Relaxed structures from a DFT study of these cases:
- the reaction N-H* + Hf(NMe2)4 → N-Hf(NMe2)3* + HNMe2 (Hf(NMe2)4 = tetrakis(dimethylamido)hafnium) on AlN(0001), with NH2 on three in four of the top Al atoms and NH3 on the rest
- tetrakis(dimethylamido)hafnium adsorbed on AlN(0001), with NH2 on three in four of the top Al atoms and NH3 on the rest

They can include metastable forms and reference structures, such as a clean host or a free molecule. Learned potentials proposed many of the starting structures, and made any amorphous part.

A slab (Al48C6H53HfN63), relaxed in r2SCAN+rVV10 with the first 57 atoms held:
171
Lattice="10.7517 0 0 -5.3759 9.3113 0 0 0 35" pbc="T T F"
H 1.787 0.009 6
H -0.886 1.552 6
H 1.786 3.095 6
H 7.163 3.113 6
H 4.49 4.656 6
H 1.787 6.216 6
H 7.163 6.199 6
H -0.885 7.759 6
H 1.787 9.303 6
N 7.169 0.002 7.022
N 4.48 1.552 7.023
N 9.854 1.552 7.022
N 1.793 3.106 7.022
N 7.169 3.103 7.022
N -0.896 4.656 7.023
N 4.478 4.656 7.022
N -3.583 6.209 7.023
N 1.793 6.206 7.022
N -0.897 7.76 7.023
N 4.48 7.759 7.023
N -3.583 9.31 7.023
Al 3.621 0.063 7.587
Al 0.896 1.552 7.617
Al 6.199 1.552 7.587
Al 3.62 3.04 7.587
Al -1.755 3.167 7.587
Al 0.823 4.656 7.587
Al 6.272 4.656 7.617
Al -1.755 6.144 7.587
Al 3.62 6.271 7.587
Al 0.896 7.76 7.617
Al 6.199 7.759 7.587
Al 3.621 9.248 7.587
N 3.584 0 9.482
N 8.96 0 9.482
N 0.896 1.552 9.482
N 6.272 1.552 9.482
N -1.792 3.104 9.482
N 3.584 3.104 9.482
N 0.896 4.656 9.482
N 6.272 4.656 9.482
N -1.792 6.208 9.482
N 3.584 6.208 9.482
N -4.48 7.759 9.482
N 0.896 7.759 9.482
Al 1.792 0 10.07
Al 7.168 0 10.07
Al -0.896 1.552 10.07
Al 4.48 1.552 10.07
Al 1.792 3.104 10.07
Al 7.168 3.104 10.07
Al -0.896 4.656 10.07
Al 4.48 4.656 10.07
Al -3.584 6.208 10.07
Al 1.792 6.208 10.07
Al -0.896 7.759 10.07
Al 4.48 7.759 10.07
N 4.478 1.551 11.947
N 7.166 3.106 11.95
N 4.482 4.654 11.948
N 7.168 6.2 11.946
N 1.79 0.006 11.95
N -0.892 1.555 11.952
N 1.792 3.101 11.953
N -0.893 4.656 11.96
N 1.79 6.212 11.951
N -0.892 7.76 11.951
N 4.478 7.761 11.959
N 1.79 9.307 11.951
Al 3.584 0.001 12.569
Al 8.957 0.01 12.562
Al 0.896 1.555 12.586
Al 6.266 1.552 12.553
Al 3.586 3.102 12.572
Al 8.957 3.102 12.564
Al 0.905 4.656 12.568
Al 6.268 4.654 12.576
Al -1.794 6.212 12.564
Al 3.582 6.2 12.561
Al -4.47 7.757 12.553
Al 0.895 7.758 12.577
N 6.266 1.549 14.427
N 3.593 3.101 14.449
N -1.791 6.21 14.447
N 3.584 6.206 14.445
N -4.468 7.746 14.424
N -1.79 9.309 14.445
N 8.953 0.012 14.452
N 0.889 1.558 14.466
N 8.95 3.106 14.452
N 6.266 4.647 14.453
N 0.907 4.661 14.453
N 0.899 7.763 14.46
Al 4.494 7.76 14.949
Al 7.149 0.012 15.042
Al 7.146 3.092 15.041
Al -0.893 4.657 14.986
Al 4.485 1.544 15.059
Al -0.898 1.558 15.091
Al 1.801 3.101 15.082
Al 4.478 4.657 15.084
Al -3.577 6.194 15.076
Al 1.802 6.218 15.082
Al -0.892 7.763 15.068
Al -3.585 9.309 15.07
N 1.793 0.015 16.912
N 7.178 0.072 16.937
N -0.827 1.552 16.942
N 7.162 2.999 16.941
N 1.714 3.136 16.946
N -0.77 4.733 16.931
N 4.472 4.752 16.91
N 7.155 6.155 16.914
N 1.858 6.362 16.944
N -0.877 7.637 16.92
N 4.506 7.806 16.887
N 4.485 1.55 16.96
H 8.139 2.776 17.135
H 8.135 0.318 17.168
H 3.73 0.888 17.185
H 4.063 2.453 17.184
H 7.046 3.963 17.249
H 0.098 4.236 17.213
H -0.726 5.748 17.171
H 5.311 7.282 17.24
H 3.627 7.393 17.232
H 4.601 8.782 17.192
H 0.97 0.469 17.294
H -0.07 2.134 17.291
H 1.873 2.216 17.349
H 2.479 3.698 17.313
H 6.362 5.699 17.349
H 0.97 6.702 17.307
H -1.792 7.844 17.303
H -3.58 8.396 17.32
H 1.744 8.42 17.27
H -1.554 4.331 17.43
H 3.895 5.402 17.417
H -0.287 8.277 17.446
H 2.015 5.503 17.455
H 4.897 4.123 17.588
H -2.854 6.294 17.578
H 9.233 1.536 17.69
Hf 6.196 1.518 18.523
H 3.126 0.405 18.954
H 7.052 4.675 19.236
H 3.035 8.515 19.198
H 9.899 0.168 19.34
N 8.09 1.278 19.458
N 5.492 3.268 19.454
H 5.452 5.387 19.469
H -1.912 8.077 19.509
N 5.125 0.076 19.595
C 8.857 0.07 19.691
C -1.675 9.143 19.679
H -0.957 2.493 19.817
H 3.557 4.074 19.76
C 6.102 4.542 19.757
H 3.652 2.31 19.861
H 8.233 3.309 20.018
C 4.187 3.229 20.093
C 8.751 2.363 20.161
H 0.27 7.442 20.269
C 0.387 8.501 20.557
H 3.319 0.071 20.685
H 1.445 8.712 20.664
H 6.302 4.655 20.834
H 3.544 9.144 20.764
H 8.802 2.181 21.245
H 4.261 3.302 21.189
H -0.071 8.61 21.552

A slab (Al48C6H53HfN63), relaxed in r2SCAN+rVV10 with the first 57 atoms held:
171
Lattice="10.7517 0 0 -5.3759 9.3113 0 0 0 35" pbc="T T F"
H 1.787 0.009 6
H -0.886 1.552 6
H 1.786 3.095 6
H 7.163 3.113 6
H 4.49 4.656 6
H 1.787 6.216 6
H 7.163 6.199 6
H -0.885 7.759 6
H 1.787 9.303 6
N 7.169 0.002 7.022
N 4.48 1.552 7.023
N 9.854 1.552 7.022
N 1.793 3.106 7.022
N 7.169 3.103 7.022
N -0.896 4.656 7.023
N 4.478 4.656 7.022
N -3.583 6.209 7.023
N 1.793 6.206 7.022
N -0.897 7.76 7.023
N 4.48 7.759 7.023
N -3.583 9.31 7.023
Al 3.621 0.063 7.587
Al 0.896 1.552 7.617
Al 6.199 1.552 7.587
Al 3.62 3.04 7.587
Al -1.755 3.167 7.587
Al 0.823 4.656 7.587
Al 6.272 4.656 7.617
Al -1.755 6.144 7.587
Al 3.62 6.271 7.587
Al 0.896 7.76 7.617
Al 6.199 7.759 7.587
Al 3.621 9.248 7.587
N 3.584 0 9.482
N 8.96 0 9.482
N 0.896 1.552 9.482
N 6.272 1.552 9.482
N -1.792 3.104 9.482
N 3.584 3.104 9.482
N 0.896 4.656 9.482
N 6.272 4.656 9.482
N -1.792 6.208 9.482
N 3.584 6.208 9.482
N -4.48 7.759 9.482
N 0.896 7.759 9.482
Al 1.792 0 10.07
Al 7.168 0 10.07
Al -0.896 1.552 10.07
Al 4.48 1.552 10.07
Al 1.792 3.104 10.07
Al 7.168 3.104 10.07
Al -0.896 4.656 10.07
Al 4.48 4.656 10.07
Al -3.584 6.208 10.07
Al 1.792 6.208 10.07
Al -0.896 7.759 10.07
Al 4.48 7.759 10.07
N 4.478 1.551 11.947
N 7.166 3.106 11.949
N 4.482 4.655 11.948
N 7.168 6.2 11.946
N 1.79 0.006 11.95
N -0.892 1.555 11.952
N 1.792 3.101 11.953
N -0.893 4.656 11.959
N 1.79 6.212 11.95
N -0.892 7.76 11.951
N 4.478 7.761 11.959
N 1.79 9.307 11.951
Al 3.584 0.002 12.569
Al 8.957 0.01 12.562
Al 0.896 1.555 12.586
Al 6.266 1.551 12.553
Al 3.586 3.102 12.572
Al 8.957 3.102 12.564
Al 0.905 4.655 12.567
Al 6.269 4.655 12.576
Al -1.794 6.212 12.564
Al 3.581 6.2 12.561
Al -4.47 7.757 12.553
Al 0.895 7.758 12.578
N 6.266 1.549 14.427
N 3.593 3.101 14.449
N -1.79 6.21 14.447
N 3.583 6.206 14.444
N -4.468 7.745 14.425
N -1.791 9.31 14.446
N 8.953 0.012 14.453
N 0.889 1.558 14.467
N 8.95 3.106 14.452
N 6.267 4.647 14.452
N 0.907 4.661 14.452
N 0.899 7.763 14.461
Al 7.149 0.012 15.043
Al 7.145 3.092 15.041
Al -0.893 4.658 14.987
Al 4.494 7.76 14.95
Al 4.485 1.545 15.06
Al -0.898 1.559 15.092
Al 1.802 3.101 15.08
Al 4.479 4.658 15.083
Al -3.576 6.194 15.077
Al 1.802 6.217 15.081
Al -0.893 7.764 15.069
Al -3.586 9.309 15.071
N 1.79 0.012 16.912
N 7.176 0.074 16.938
N -0.826 1.555 16.943
N 7.162 3.001 16.939
N 1.718 3.135 16.945
N -0.768 4.733 16.932
N 4.482 4.761 16.909
N 7.167 6.149 16.914
N 1.855 6.357 16.944
N -0.876 7.644 16.921
N 4.5 7.804 16.888
N 4.484 1.551 16.961
H 8.137 2.767 17.129
H 8.131 0.322 17.171
H 3.727 0.892 17.187
H 4.069 2.457 17.186
H 7.059 3.969 17.244
H 0.1 4.236 17.214
H -0.724 5.747 17.173
H 5.299 7.277 17.243
H 3.618 7.392 17.229
H 4.596 8.78 17.195
H 0.966 0.465 17.294
H -0.068 2.136 17.292
H 1.875 2.213 17.346
H 2.483 3.694 17.314
H 0.97 6.704 17.305
H -1.786 7.862 17.307
H -3.584 8.392 17.317
H 1.744 8.423 17.275
H -1.553 4.33 17.429
H 3.883 5.393 17.414
H 6.371 5.709 17.361
H -0.277 8.281 17.441
H 2.001 5.496 17.455
H 4.911 4.136 17.587
H -2.841 6.303 17.574
H 9.237 1.536 17.693
Hf 6.193 1.527 18.525
H 3.128 0.39 18.938
H 7.058 4.681 19.241
H 3 8.506 19.205
H 9.879 0.141 19.33
N 8.084 1.273 19.46
N 5.494 3.278 19.454
H 5.46 5.399 19.476
H -1.898 8.076 19.525
N 5.12 0.098 19.614
C 8.839 0.058 19.689
C -1.677 9.147 19.68
H 3.645 2.329 19.847
H -0.959 2.48 19.829
H 3.561 4.094 19.752
C 6.107 4.55 19.761
H 8.234 3.299 20.034
C 4.184 3.245 20.086
C 8.75 2.351 20.171
H 0.29 7.496 20.36
C 0.377 8.566 20.618
H 3.298 0.088 20.675
H 1.427 8.804 20.744
H 6.307 4.659 20.838
H 3.534 9.133 20.763
H 4.252 3.312 21.182
H 8.798 2.161 21.254
H -0.109 8.694 21.597

A slab (Al48C8H60HfN64), relaxed in r2SCAN+rVV10 with the first 57 atoms held:
181
Lattice="10.7517 0 0 -5.3759 9.3113 0 0 0 35" pbc="T T F"
H 1.787 0.009 6
H -0.886 1.552 6
H 1.786 3.095 6
H 7.163 3.113 6
H 4.49 4.656 6
H 1.787 6.216 6
H 7.163 6.199 6
H -0.885 7.759 6
H 1.787 9.303 6
N 7.169 0.002 7.022
N 4.48 1.552 7.023
N 9.854 1.552 7.022
N 1.793 3.106 7.022
N 7.169 3.103 7.022
N -0.896 4.656 7.023
N 4.478 4.656 7.022
N -3.583 6.209 7.023
N 1.793 6.206 7.022
N -0.897 7.76 7.023
N 4.48 7.759 7.023
N -3.583 9.31 7.023
Al 3.621 0.063 7.587
Al 0.896 1.552 7.617
Al 6.199 1.552 7.587
Al 3.62 3.04 7.587
Al -1.755 3.167 7.587
Al 0.823 4.656 7.587
Al 6.272 4.656 7.617
Al -1.755 6.144 7.587
Al 3.62 6.271 7.587
Al 0.896 7.76 7.617
Al 6.199 7.759 7.587
Al 3.621 9.248 7.587
N 3.584 0 9.482
N 8.96 0 9.482
N 0.896 1.552 9.482
N 6.272 1.552 9.482
N -1.792 3.104 9.482
N 3.584 3.104 9.482
N 0.896 4.656 9.482
N 6.272 4.656 9.482
N -1.792 6.208 9.482
N 3.584 6.208 9.482
N -4.48 7.759 9.482
N 0.896 7.759 9.482
Al 1.792 0 10.07
Al 7.168 0 10.07
Al -0.896 1.552 10.07
Al 4.48 1.552 10.07
Al 1.792 3.104 10.07
Al 7.168 3.104 10.07
Al -0.896 4.656 10.07
Al 4.48 4.656 10.07
Al -3.584 6.208 10.07
Al 1.792 6.208 10.07
Al -0.896 7.759 10.07
Al 4.48 7.759 10.07
N -0.89 1.55 11.947
N 1.789 3.099 11.947
N 7.166 3.11 11.947
N 4.485 4.655 11.949
N 1.789 6.213 11.948
N 1.788 9.307 11.948
N 1.792 0.004 11.954
N 4.48 1.552 11.957
N -0.896 4.657 11.958
N 7.166 6.206 11.953
N -0.892 7.757 11.953
N 4.481 7.761 11.956
Al 8.955 0.005 12.559
Al 0.896 1.552 12.584
Al 6.279 1.555 12.559
Al 3.579 3.108 12.559
Al 8.958 3.096 12.556
Al 0.904 4.655 12.56
Al 6.274 4.657 12.583
Al -1.796 6.211 12.569
Al 3.581 6.203 12.556
Al -4.475 7.761 12.568
Al 0.896 7.76 12.584
Al -1.791 9.306 12.566
N 8.949 0.004 14.438
N 6.28 1.56 14.437
N 3.576 3.108 14.438
N 8.962 3.091 14.433
N 0.907 4.655 14.438
N 3.581 6.203 14.431
N 0.896 1.552 14.465
N 6.275 4.659 14.463
N -1.799 6.204 14.457
N -4.48 7.767 14.454
N 0.895 7.76 14.465
N -1.783 9.306 14.452
Al 4.485 1.561 14.973
Al -0.889 4.644 14.966
Al 4.469 7.759 14.974
Al 1.801 0.009 15.077
Al 7.158 0.004 15.074
Al 9.858 1.543 15.074
Al 1.79 3.107 15.089
Al 7.177 3.111 15.072
Al 4.474 4.655 15.067
Al 1.799 6.206 15.078
Al 7.157 6.211 15.089
Al -0.892 7.748 15.086
N 7.056 0.038 16.939
N 1.918 0.099 16.914
N 9.879 1.446 16.937
N 4.557 1.63 16.909
N 7.262 3.187 16.935
N -0.869 4.568 16.892
N 4.563 4.583 16.91
N 1.835 6.291 16.936
N 7.026 6.26 16.939
N -0.856 7.623 16.933
N 4.381 7.777 16.91
N 1.724 3.076 16.959
H 5.399 1.11 17.215
H 1.858 2.096 17.221
H 4.619 2.633 17.173
H -0.045 4.035 17.217
H -1.74 4.105 17.209
H 5.318 5.201 17.209
H 0.923 6.638 17.234
H 3.493 7.312 17.185
H 4.404 8.764 17.221
H 3.706 1.222 17.3
H -0.042 1.887 17.322
H 6.443 3.669 17.297
H -0.81 5.515 17.268
H 5.171 7.253 17.292
H 1.677 8.405 17.314
H 7.87 0.46 17.375
H 9.121 1.96 17.373
H 7.218 2.28 17.386
H 1.958 5.423 17.443
H -3.582 7.153 17.39
H -1.678 7.292 17.416
H -2.744 8.863 17.371
H 1.119 0.192 17.525
H 2.464 3.56 17.453
H 3.782 4.816 17.507
H 7.4 5.523 17.522
H -0.379 8.304 17.508
H -1.464 5.83 19.33
H 5.245 4.19 19.435
H -4.803 8.63 19.372
H 0.254 6.204 19.464
H 10.139 0.597 19.635
H 4.614 2.565 19.644
H 3.719 6.116 19.566
H -2.357 9.216 19.597
H 8.544 3.472 19.683
C -0.562 5.654 19.938
C 0.298 0.152 20.038
C 4.555 3.582 20.036
N 3.2 4.095 19.965
N -0.262 4.248 20.043
N 1.361 1.128 20.131
C 3.19 5.506 20.315
C 2.625 0.491 20.445
Hf 1.421 3.146 20.405
H 2.168 5.898 20.362
C -1.433 3.5 20.467
H 3.389 1.231 20.712
H -1.173 2.458 20.698
H -0.763 6.111 20.922
H 5.447 9.014 21.018
H 4.936 3.576 21.071
H 3.665 5.695 21.291
H -2.839 9.117 21.301
H -1.884 3.923 21.377
N 1.378 3.161 22.446
H 1.173 5.259 22.45
H 1.481 1.105 22.843
C 1.24 4.42 23.148
C 1.422 2.056 23.373
H 0.33 4.439 23.768
H 2.092 4.617 23.817
H 0.522 2.028 24.008
H 2.287 2.12 24.053
